Relaxed structures from a DFT study of these cases:
- an O vacancy near the interface of amorphous Al2O3 on amorphous InGaZnO4
- an O vacancy with added 2 H near the interface of amorphous Al2O3 on amorphous InGaZnO4

They can include metastable forms and reference structures, such as a clean host or a free molecule. Learned potentials proposed many of the starting structures, and made any amorphous part.

A periodic cell (Al52Ga20H2In20O157Zn20), relaxed in r2SCAN:
271
Lattice="11 0 0 0 11 0 0 0 25.6374" pbc="T T T"
Ga 8.395 3.736 0.195
O 0.29 9.888 0.166
O 7.545 9.487 0.254
In 2.59 3.934 0.486
O 5.761 7.142 0.64
Zn 6.904 0.222 0.725
Zn 3.551 0.526 0.687
O 1.393 7.726 0.974
In 9.386 9.009 1.049
Ga 5.724 5.252 1.087
O 9.036 5.296 1.082
In 3.647 7.496 1.077
O 5.805 3.18 1.175
In 10.985 6.147 1.177
O 3.864 5.375 1.31
O 3.055 2.185 1.637
O 9.074 2.643 1.556
Zn 10.981 2.888 1.6
O 3.321 9.781 1.592
O 0.381 0.942 1.697
Zn 1.435 9.646 1.828
O 0.925 4.452 2.19
O 5.778 0.262 2.359
O 8.803 10.535 2.463
Ga 5.81 2.093 2.587
O 9.635 7.48 2.623
O 6.426 5.524 2.873
Zn 8.482 5.764 2.933
Ga 10.363 0.28 3.068
O 4.337 7.688 3.084
Ga 2.846 2.017 3.438
Zn 8.857 2.864 3.458
O 0.404 9.706 3.488
In 4.282 9.866 3.486
O 1.106 6.735 3.629
O 7.192 2.034 3.801
O 4.603 2.662 3.897
Zn 5.015 4.675 3.988
Ga 1.362 4.879 3.954
Ga 10.754 7.952 4.002
O 2.901 0.341 4.131
In 7.401 10.889 4.149
O 9.35 4.512 4.27
Zn 2.915 7.107 4.279
In 6.065 7.306 4.31
O 1.656 3.006 4.382
O 10.114 1.449 4.466
O 6.04 9.37 4.463
O 3.225 5.178 4.55
Zn 1.608 10.176 5.025
O 7.924 6.877 5.085
O 2.971 8.824 5.126
Ga 5.687 2.392 5.527
O 6.177 4.188 5.543
O 8.785 10.049 5.51
Zn 0.089 2.98 5.629
O 10.686 8.112 5.798
O 6.573 0.869 5.939
O 0.85 4.926 5.86
In 8.285 4.957 5.983
O 5.043 6.809 6.122
In 2.776 4.025 6.359
In 9.775 0.558 6.492
O 4.107 2.297 6.586
In 8.688 8.226 6.637
O 0.839 10.745 6.721
Zn 0.299 6.516 6.771
In 3.878 8.284 6.947
O 9.683 2.648 7
Zn 2.691 0.919 7.11
O 1.452 2.533 7.166
O 4.131 10.386 7.317
Zn 5.633 5.384 7.379
O 9.428 6.272 7.415
O 1.752 7.668 7.617
In 6.338 10.812 7.678
O 7.41 4.44 7.815
O 7.032 8.806 7.817
Ga 0.804 9.277 7.877
O 3.974 4.495 8.008
O 8.421 0.419 8.145
In 8.061 2.555 8.512
Ga 4.378 2.708 8.549
O 6.048 1.878 8.634
O 10.1 9.022 8.588
In 0.229 3.049 8.797
Zn 8.533 5.508 9.043
O 3.294 1.166 9.113
O 4.18 8.321 9.062
Ga 3.852 10.215 9.223
O 5.899 6.107 9.27
O 1.928 9.755 9.34
O 10.927 1.1 9.497
O 9.427 3.798 9.648
Zn 2.239 7.596 9.587
In 6.289 8.139 9.666
O 5.671 10.396 9.82
O 1.679 3.886 10.01
In 9.329 10.942 10.002
Zn 1.616 0.508 10.111
Ga 9.974 7.893 10.114
O 8.303 7.064 10.227
Ga 4.679 5.278 10.348
O 4.52 3.413 10.375
O 0.471 6.91 10.368
Zn 6.08 1.278 10.548
O 8.034 1.52 10.582
O 3.184 6.399 10.769
Ga 2.868 2.993 11.192
O 9.751 9.366 11.275
In 1.191 5.313 11.595
O 2.159 1.385 11.694
In 9.174 2.848 11.727
O 3.379 9.364 11.812
O 5.425 5.925 12.019
Zn 7.522 6.283 11.974
Ga 4.214 7.508 11.966
O 5.889 8.48 11.956
O 5.193 1.226 12.231
O 10.945 3.668 12.263
O 8.107 4.537 12.393
Zn 5.005 10.326 12.366
O 2.831 4.221 12.535
O 10.102 1.054 12.735
Ga 0.921 1.259 13.034
Ga 9.793 8.951 13.078
O 8.301 7.76 13.203
Ga 2.288 9.132 13.313
Zn 4.342 4.893 13.432
O 0.543 8.285 13.392
O 3.255 7.364 13.502
O 0.584 5.609 13.633
Ga 5.916 2.036 13.675
O 7.771 2.18 13.739
Ga 6.69 8.443 13.764
O 1.518 10.752 13.914
O 5.862 3.838 14.026
Al 0.051 3.993 14.056
Al 7.74 4.06 14.053
O 6.254 10.199 14.053
O 0.96 2.497 14.344
Al 0.651 6.992 14.623
O 9.48 9.954 14.566
In 9.311 1.097 14.775
O 9.425 3.779 14.838
O 7.468 5.591 15.024
O 3.114 9.245 15.1
O 5.745 7.615 15.222
O 4.129 5.705 15.34
Al 3.648 7.518 15.314
O 5.32 1.457 15.371
O 10.205 7.25 15.577
O 1.972 6.789 15.73
Al 1.94 10.443 15.659
Al 6.197 10.941 15.658
O 3.069 3.413 15.824
Al 5.833 5.697 15.825
Al 8.65 6.499 16.039
Al 9.825 8.986 16.016
Al 1.399 2.531 16.085
O 0.655 4.277 16.069
Al 2.44 5.059 16.07
O 7.838 0.328 16.218
O 2.235 1.01 16.31
Al 4.602 2.779 16.399
O 8.195 8.258 16.358
O 0.445 9.678 16.381
O 10.53 1.891 16.504
Al 9.821 3.596 16.68
O 5.758 4.114 16.786
O 5.543 9.764 16.785
Al 6.52 8.227 16.936
O 8.945 5.159 17.174
O 8.08 2.823 17.257
O 3.964 7.679 17.268
O 6.667 6.395 17.373
Al 7.305 4.35 17.632
O 2.705 10.165 17.677
Al 7.907 1.163 17.778
O 2.499 5.226 17.841
Al 4.18 9.333 17.81
O 4.286 1.943 17.909
Al 2.623 1.063 18.142
O 1.534 2.597 18.063
Al 0.967 9.589 18.097
Al 2.739 6.888 18.307
O 10.312 3.539 18.546
O 6.488 0.547 18.647
Al 10.883 1.809 18.649
O 1.371 7.941 18.558
O 10.212 9.109 18.625
Al 1.183 4.306 18.683
O 6.748 8.508 18.718
O 0.872 0.227 18.842
O 9.32 0.833 18.784
O 0.16 5.727 19.066
Al 7.24 6.809 19.157
Al 9.479 5.046 19.335
O 8.979 6.828 19.312
Al 10.715 7.449 19.326
Al 5.107 1.531 19.443
O 7.504 4.752 19.355
O 4.537 9.38 19.583
Al 9.497 10.325 19.688
Al 6.378 9.988 19.794
O 3.344 0.896 19.88
O 3.511 6.735 19.893
O 1.985 4.2 20.331
O 5.991 2.83 20.414
O 5.989 6.42 20.369
O 0.461 1.949 20.468
O 8.001 10.145 20.507
Al 0.986 0.227 20.732
Al 4.846 7.792 20.679
Al 6.164 4.652 20.788
O 2.074 9.776 20.848
O 5.569 0.391 20.877
Al 3.77 10.471 20.942
Al 3.004 5.478 21.021
O 9.714 4.766 21.124
O 0.102 7.535 21.057
O 10.454 10.412 21.123
O 6.092 8.899 21.422
Al 1.363 3.009 21.491
O 4.42 4.579 21.628
Al 6.55 1.675 21.747
H 8.168 7.625 21.78
Al 1.697 8.188 21.767
Al 0.129 5.819 21.919
O 3.636 8.246 21.976
O 1.904 6.318 22.096
Al 7.661 9.408 22.072
O 8.245 2.2 22.238
O 7.189 4.774 22.319
Al 8.783 3.934 22.387
O 1.042 0.496 22.548
O 2.755 2.439 22.49
O 0.572 4.048 22.642
O 3.901 10.906 22.768
Al 4.178 3.38 22.914
Al 10.661 10.276 22.912
O 7.081 0.062 23.04
O 5.627 2.369 23.112
Al 9.062 7.489 23.176
O 9.124 9.265 23.159
Al 2.519 0.86 23.319
O 0.865 8.9 23.299
O 10.215 6.255 23.354
O 5.075 6.397 23.578
Al 4.265 7.9 23.567
Al 6.621 5.707 23.733
Al 5.397 10.79 23.729
Al 8.411 1.217 23.762
O 9.316 3.777 24.132
O 9.996 0.541 24.18
O 7.644 7.104 24.204
O 5.489 9.082 24.181
Al 0.094 4.045 24.308
O 4.087 3.464 24.679
O 3.03 8.143 24.764
O 2.142 0.532 24.972
Al 5.731 2.622 25.028
Al 1.332 8.588 24.972
O 7.509 1.903 25.139
O 6.71 4.552 25.113
O 5.198 0.773 25.215
Al 6.634 8.18 25.198
O 0.551 2.62 25.303
O 1.064 5.169 25.252
Al 0.409 0.781 25.464
H 9.918 7.651 25.6

A periodic cell (Al52Ga20H2In20O157Zn20, charge +2), relaxed in r2SCAN:
271
Lattice="11 0 0 0 11 0 0 0 25.6374" pbc="T T T"
Ga 8.396 3.679 0.142
O 7.609 9.467 0.237
O 0.278 9.82 0.27
In 2.693 3.945 0.466
O 5.813 7.144 0.64
Zn 6.822 0.16 0.679
Zn 3.65 0.499 0.689
O 8.972 5.344 0.92
In 10.924 6.012 0.901
O 1.339 7.542 0.958
Ga 5.773 5.25 1.067
In 3.709 7.511 1.092
O 5.83 3.189 1.165
In 9.407 9.094 1.17
O 3.911 5.391 1.321
O 3.31 9.684 1.547
O 3.013 2.182 1.583
O 9.137 2.715 1.553
Zn 0.059 2.847 1.565
O 0.39 0.876 1.717
Zn 1.519 10.103 1.922
O 5.511 0.299 2.135
O 0.885 4.508 2.16
O 9.694 7.455 2.527
Ga 5.802 2.054 2.554
H 1.424 7.108 2.591
O 8.796 10.533 2.603
Zn 8.511 5.705 2.819
O 6.478 5.535 2.851
O 4.423 7.693 3.1
Ga 10.355 0.326 3.16
Ga 2.873 1.992 3.396
In 4.356 9.864 3.439
Zn 8.814 2.844 3.455
O 1.275 6.88 3.549
O 0.387 9.726 3.5
O 7.168 1.922 3.764
O 2.812 0.25 3.909
O 4.61 2.629 3.877
Ga 1.408 4.83 3.893
Zn 5.074 4.659 3.959
Ga 10.723 7.993 3.955
O 9.286 4.537 4.203
O 1.659 2.96 4.322
In 6.188 7.37 4.275
O 6.174 9.451 4.357
In 7.606 10.934 4.441
O 10.043 1.528 4.464
O 3.24 5.132 4.476
Zn 3.183 7.059 4.489
Zn 1.648 10.096 5.023
O 7.99 6.961 5.136
O 3.094 8.844 5.16
Ga 5.688 2.367 5.535
O 6.188 4.162 5.515
Zn 0.057 2.861 5.595
O 0.84 4.928 5.715
O 10.758 8.036 5.727
O 8.973 10.14 5.8
In 8.305 4.999 5.954
O 5.024 6.794 6.017
O 6.648 0.925 6.076
In 2.753 3.966 6.285
O 4.074 2.243 6.53
In 8.786 8.232 6.741
Zn 0.359 6.477 6.756
O 1 10.686 6.753
In 4.025 8.312 7.001
In 9.947 0.475 7.059
Zn 2.704 0.871 7.133
O 1.419 2.533 7.123
O 9.686 2.6 7.08
Zn 5.623 5.364 7.345
O 9.501 6.226 7.396
O 4.207 10.384 7.406
O 1.86 7.588 7.589
O 7.427 4.475 7.779
O 6.996 8.786 7.808
In 6.371 10.837 7.822
O 3.946 4.475 7.918
Ga 0.926 9.183 7.874
O 10.188 8.903 8.445
O 8.368 0.394 8.472
In 8.015 2.593 8.54
Ga 4.324 2.715 8.51
O 6 1.924 8.631
In 0.217 3.092 8.768
Zn 8.552 5.538 9.018
O 3.258 1.186 9.09
O 4.22 8.298 9.116
O 10.87 1.012 9.218
O 5.888 6.083 9.239
Ga 3.856 10.187 9.319
O 1.953 9.722 9.367
Zn 2.267 7.516 9.578
O 9.444 3.853 9.651
In 6.328 8.114 9.683
O 5.636 10.447 9.947
Zn 1.556 0.529 9.988
O 1.647 3.906 10.006
Ga 9.998 7.942 10.068
O 8.319 7.092 10.2
In 9.319 0.233 10.447
O 4.489 3.41 10.352
Ga 4.705 5.27 10.365
O 0.475 6.921 10.363
Zn 5.96 1.449 10.573
O 7.892 1.791 10.66
O 3.19 6.357 10.791
Ga 2.836 2.999 11.176
O 9.746 9.371 11.25
O 2.092 1.385 11.591
In 1.19 5.329 11.62
In 9.147 3.058 11.715
O 3.427 9.351 11.777
O 5.432 5.905 12.024
Zn 7.522 6.378 11.99
Ga 4.233 7.497 11.967
O 5.934 8.438 11.966
O 5.153 1.246 12.279
O 10.986 3.631 12.308
Zn 5.081 10.326 12.278
O 10.078 1.006 12.356
O 8.136 4.671 12.477
O 2.804 4.176 12.567
Ga 0.853 1.242 12.914
Ga 9.816 8.959 13.06
O 8.32 7.8 13.237
Ga 2.305 9.133 13.262
Zn 4.347 4.851 13.427
O 0.553 8.286 13.37
O 3.25 7.37 13.486
O 0.538 5.61 13.631
Ga 5.96 2.016 13.694
O 7.831 2.197 13.739
Ga 6.698 8.461 13.798
O 1.494 10.756 13.818
O 5.885 3.822 14.022
Al 0.029 3.989 14.109
Al 7.73 4.096 14.094
O 6.273 10.218 14.055
O 0.662 2.306 14.377
O 9.527 10.035 14.525
Al 0.645 7.002 14.609
In 9.337 1.153 14.822
O 9.394 3.807 14.892
O 7.447 5.612 15.063
O 3.077 9.252 15.077
O 5.727 7.625 15.232
O 4.117 5.699 15.32
Al 3.624 7.525 15.303
O 5.349 1.466 15.389
O 10.2 7.285 15.562
Al 1.888 10.456 15.567
O 1.962 6.777 15.713
Al 6.204 10.941 15.67
O 3.039 3.377 15.765
Al 5.807 5.723 15.843
O 0.666 4.247 15.985
Al 2.44 5.043 16.039
Al 8.659 6.519 16.033
Al 9.812 9.024 15.986
Al 1.36 2.498 16.08
O 7.85 0.335 16.23
O 2.201 0.982 16.291
O 8.182 8.284 16.325
Al 4.585 2.78 16.387
O 0.438 9.697 16.359
O 10.496 1.901 16.591
Al 9.777 3.605 16.724
O 5.725 4.13 16.793
O 5.537 9.766 16.795
Al 6.518 8.236 16.934
O 8.944 5.196 17.204
O 8.057 2.849 17.27
O 3.95 7.676 17.264
O 6.654 6.406 17.393
Al 7.277 4.382 17.632
O 2.717 10.172 17.726
Al 7.896 1.181 17.785
O 2.481 5.215 17.813
Al 4.178 9.324 17.823
O 4.26 1.937 17.894
O 1.528 2.593 18.048
Al 2.61 1.044 18.127
Al 0.972 9.588 18.071
Al 2.727 6.876 18.302
O 6.472 0.547 18.643
Al 10.87 1.804 18.631
O 10.314 3.554 18.562
O 1.37 7.945 18.555
O 10.206 9.101 18.605
Al 1.18 4.303 18.685
O 6.771 8.52 18.712
O 0.855 0.215 18.838
O 9.299 0.845 18.799
O 0.157 5.737 19.06
Al 7.239 6.817 19.158
Al 9.475 5.067 19.34
Al 10.723 7.458 19.341
Al 5.086 1.517 19.422
O 7.504 4.754 19.358
O 8.969 6.851 19.394
O 4.567 9.359 19.617
Al 9.491 10.32 19.661
Al 6.393 9.987 19.766
O 3.35 0.884 19.883
O 3.499 6.734 19.898
O 2.008 4.187 20.312
O 5.973 2.822 20.376
O 5.983 6.407 20.357
O 0.467 1.926 20.463
O 7.998 10.177 20.506
Al 0.974 0.206 20.724
Al 4.857 7.773 20.692
Al 6.157 4.641 20.756
O 5.59 0.359 20.895
O 2.066 9.756 20.874
Al 3.751 10.458 20.935
Al 3.006 5.469 21.022
O 9.712 4.791 21.129
O 0.129 7.515 21.075
O 10.446 10.383 21.101
Al 1.396 2.983 21.452
O 6.202 8.783 21.456
O 4.422 4.565 21.624
Al 6.555 1.697 21.693
Al 1.71 8.153 21.785
Al 0.125 5.809 21.933
O 3.656 8.243 21.989
O 1.916 6.292 22.123
Al 7.623 9.554 22.098
O 8.249 2.173 22.194
Al 8.78 3.914 22.343
O 7.187 4.753 22.286
O 2.746 2.396 22.508
O 1.015 0.441 22.567
O 0.57 3.999 22.585
O 3.884 10.884 22.755
Al 4.182 3.344 22.884
Al 10.65 10.191 22.861
O 9.094 9.056 22.959
O 7.112 0.046 23.074
O 5.646 2.352 23.076
Al 2.495 0.809 23.336
O 10.255 6.167 23.427
O 0.818 8.833 23.378
O 5.085 6.406 23.598
Al 4.272 7.903 23.583
Al 8.435 1.236 23.746
Al 6.622 5.692 23.687
Al 5.388 10.806 23.686
Al 9.31 7.514 23.773
O 9.324 3.674 24.078
O 7.633 7.111 24.131
O 9.942 0.375 24.163
Al 0.115 3.865 24.235
O 5.491 9.106 24.195
O 4.126 3.467 24.647
O 3.045 8.128 24.797
O 2.14 0.413 24.997
Al 5.76 2.639 24.995
O 5.208 0.801 25.142
O 7.531 1.899 25.134
O 6.721 4.531 25.065
Al 1.371 8.588 25.064
O 1.114 4.973 25.167
Al 6.645 8.18 25.173
O 0.467 2.463 25.257
Al 0.384 0.678 25.43
H 9.837 7.799 25.392

A periodic cell (Al52Ga20H2In20O157Zn20), relaxed in r2SCAN:
271
Lattice="11 0 0 0 11 0 0 0 25.6374" pbc="T T T"
Ga 8.397 3.697 0.147
O 7.615 9.464 0.167
O 0.184 9.833 0.286
In 2.663 3.917 0.469
O 5.817 7.131 0.603
Zn 3.719 0.448 0.73
Zn 7.035 0.192 0.838
O 1.382 7.604 0.846
O 8.969 5.327 0.949
In 10.948 5.985 1.048
O 5.749 3.172 1.136
Ga 5.76 5.227 1.051
In 3.733 7.497 1.06
In 9.396 9.038 1.107
O 3.896 5.387 1.246
O 9.168 2.685 1.502
O 3.213 9.679 1.534
O 2.968 2.106 1.574
Zn 0.075 2.841 1.561
O 0.294 0.893 1.708
H 1.229 7.97 1.729
O 0.976 4.431 2.134
O 5.526 0.262 2.172
Zn 1.6 10.467 2.156
O 8.631 10.606 2.389
Ga 5.744 2.062 2.542
O 9.704 7.436 2.466
O 6.442 5.491 2.817
Zn 8.459 5.753 2.871
Ga 10.188 0.275 3.113
O 4.367 7.681 3.066
Ga 2.805 2.043 3.419
Zn 8.823 2.879 3.417
O 0.268 9.717 3.448
O 1.172 6.79 3.493
In 4.248 9.835 3.466
O 7.196 1.935 3.629
O 2.639 0.254 3.823
O 4.559 2.614 3.876
Ga 1.382 4.913 3.904
Ga 10.751 7.908 3.94
Zn 5.038 4.679 3.971
O 9.354 4.536 4.182
O 1.613 3.027 4.348
Zn 2.961 7.108 4.311
In 6.094 7.32 4.324
In 7.38 10.91 4.253
O 10.051 1.503 4.441
O 6.016 9.401 4.431
O 3.237 5.176 4.504
O 7.978 6.899 5.027
O 2.972 8.866 5.093
Zn 1.477 10.069 5.067
O 6.193 4.162 5.481
O 8.835 10.089 5.498
Ga 5.588 2.422 5.57
Zn 0.048 3.078 5.615
O 10.718 8.127 5.722
O 0.848 5.015 5.779
O 6.516 0.92 5.934
In 8.328 4.955 5.957
O 5.018 6.836 6.104
In 2.739 4.101 6.376
In 9.784 0.642 6.502
O 4.009 2.324 6.577
In 8.709 8.256 6.628
Zn 0.32 6.575 6.785
O 0.85 10.795 6.752
O 9.595 2.764 6.926
In 3.882 8.339 6.955
Zn 2.588 0.978 7.173
O 1.375 2.631 7.167
O 4.104 10.44 7.335
Zn 5.636 5.456 7.397
O 9.45 6.31 7.395
O 1.754 7.739 7.628
In 6.311 10.858 7.699
O 7.382 4.517 7.783
O 7.027 8.851 7.803
O 3.982 4.534 7.997
Ga 0.814 9.345 7.953
O 8.395 0.483 8.114
In 8.025 2.615 8.482
O 6.014 1.923 8.61
Ga 4.344 2.754 8.556
O 10.094 9.062 8.612
In 0.208 3.13 8.838
Zn 8.52 5.566 9.015
O 3.245 1.237 9.131
O 4.176 8.367 9.076
Ga 3.831 10.267 9.244
O 5.909 6.151 9.294
O 1.925 9.815 9.407
O 10.881 1.167 9.524
O 9.379 3.84 9.638
Zn 2.272 7.626 9.599
In 6.302 8.188 9.672
O 5.632 10.459 9.86
O 1.721 3.919 10.012
In 9.292 10.937 9.962
Ga 9.995 7.921 10.146
Zn 1.563 0.571 10.153
O 8.324 7.09 10.245
O 4.548 3.435 10.385
Ga 4.714 5.301 10.379
O 0.509 6.954 10.395
Zn 6.056 1.351 10.552
O 8.011 1.53 10.58
O 3.215 6.422 10.789
Ga 2.889 3.005 11.196
O 9.792 9.4 11.306
In 1.265 5.364 11.597
O 2.165 1.415 11.736
In 9.162 2.854 11.686
O 3.396 9.367 11.851
O 5.456 5.939 12.049
Zn 7.55 6.278 11.966
Ga 4.239 7.528 11.992
O 5.908 8.499 11.972
O 10.94 3.719 12.159
O 5.204 1.255 12.262
Zn 5.04 10.348 12.341
O 8.133 4.534 12.428
O 2.86 4.233 12.54
O 10.13 1.143 12.813
Ga 0.956 1.294 13.1
Ga 9.815 8.932 13.092
O 8.322 7.742 13.225
Ga 2.299 9.129 13.331
Zn 4.363 4.905 13.443
O 0.569 8.263 13.425
O 3.272 7.347 13.525
Ga 5.931 2.05 13.709
O 0.653 5.569 13.69
O 7.785 2.196 13.821
Ga 6.708 8.439 13.766
Al 10.999 3.981 13.905
O 1.517 10.757 13.937
O 5.877 3.853 14.059
Al 7.766 4.059 14.083
O 6.276 10.194 14.064
O 0.993 2.608 14.368
O 9.503 9.928 14.589
Al 0.688 6.971 14.655
In 9.311 1.062 14.805
O 9.489 3.853 14.862
O 7.488 5.569 15.067
O 3.122 9.234 15.118
O 5.763 7.602 15.233
Al 3.671 7.509 15.33
O 5.329 1.444 15.394
O 4.147 5.695 15.367
O 10.236 7.221 15.602
Al 1.946 10.431 15.666
Al 6.204 10.924 15.664
Al 5.847 5.667 15.841
O 1.999 6.774 15.777
O 3.077 3.4 15.86
Al 9.845 8.955 16.038
Al 1.404 2.532 16.125
Al 2.494 5.056 16.125
Al 8.687 6.468 16.051
O 7.843 0.289 16.236
O 2.236 0.995 16.316
Al 4.608 2.755 16.423
O 0.71 4.265 16.421
O 8.218 8.219 16.377
O 0.471 9.648 16.393
O 10.543 1.876 16.482
Al 9.863 3.589 16.705
O 5.761 4.086 16.81
O 5.563 9.749 16.802
Al 6.534 8.2 16.93
O 8.092 2.796 17.236
O 8.954 5.145 17.222
O 3.996 7.673 17.294
O 6.662 6.371 17.395
Al 7.315 4.314 17.633
O 2.732 10.151 17.707
Al 7.917 1.144 17.778
Al 4.209 9.32 17.832
O 4.292 1.899 17.922
O 2.615 5.218 17.891
O 1.547 2.525 18.119
Al 0.988 9.551 18.101
Al 2.633 1.027 18.152
Al 2.78 6.882 18.34
Al 1.16 4.307 18.522
O 10.289 3.481 18.579
O 1.404 7.925 18.598
O 10.211 9.051 18.598
O 6.502 0.517 18.662
Al 10.897 1.777 18.686
O 6.782 8.486 18.717
O 9.332 0.793 18.769
O 0.868 0.169 18.864
O 0.136 5.719 18.964
Al 7.245 6.776 19.15
Al 9.486 5.017 19.314
Al 10.727 7.411 19.335
Al 5.108 1.472 19.446
O 7.508 4.701 19.357
O 8.969 6.808 19.414
O 4.583 9.338 19.621
Al 9.504 10.278 19.652
Al 6.413 9.95 19.776
O 3.369 0.84 19.899
O 3.521 6.735 19.941
O 1.942 4.204 20.283
O 5.987 2.779 20.393
O 5.996 6.367 20.357
O 0.452 1.883 20.491
O 8.017 10.161 20.514
Al 0.98 0.173 20.739
Al 4.884 7.743 20.703
Al 6.169 4.6 20.752
O 5.602 0.318 20.909
O 2.072 9.734 20.882
Al 2.992 5.435 21.005
Al 3.765 10.41 20.96
O 9.755 4.727 21.092
O 0.151 7.468 21.064
O 10.456 10.335 21.092
Al 1.385 2.98 21.426
O 6.236 8.75 21.442
O 4.409 4.515 21.6
Al 6.571 1.656 21.712
Al 1.715 8.134 21.798
Al 0.143 5.768 21.923
O 3.681 8.273 21.981
O 1.937 6.277 22.139
Al 7.633 9.543 22.113
O 8.255 2.176 22.189
Al 8.811 3.919 22.342
O 7.204 4.735 22.281
O 2.729 2.353 22.496
O 0.992 0.433 22.567
O 0.595 3.982 22.602
O 3.888 10.877 22.774
Al 4.168 3.302 22.87
Al 10.634 10.175 22.856
O 9.104 9.034 22.967
O 7.118 0.059 23.06
O 5.642 2.326 23.078
Al 2.472 0.766 23.339
O 10.159 6.088 23.341
O 0.853 8.872 23.362
O 5.079 6.384 23.549
Al 4.296 7.899 23.564
Al 6.62 5.677 23.674
Al 5.402 10.807 23.71
Al 8.438 1.277 23.758
Al 9.317 7.476 23.778
O 9.347 3.575 24.086
O 7.624 7.094 24.106
O 5.527 9.093 24.144
O 9.923 0.384 24.15
Al 0.135 3.822 24.25
O 4.088 3.427 24.628
O 3.095 8.191 24.783
O 2.066 0.071 24.948
Al 5.731 2.601 25
O 6.718 4.512 25.05
Al 1.564 9.049 25.012
Al 6.655 8.174 25.149
O 5.178 0.789 25.152
O 7.51 1.878 25.158
O 0.614 2.392 25.203
O 1.044 4.977 25.202
Al 0.311 0.633 25.442
H 9.838 7.723 25.361
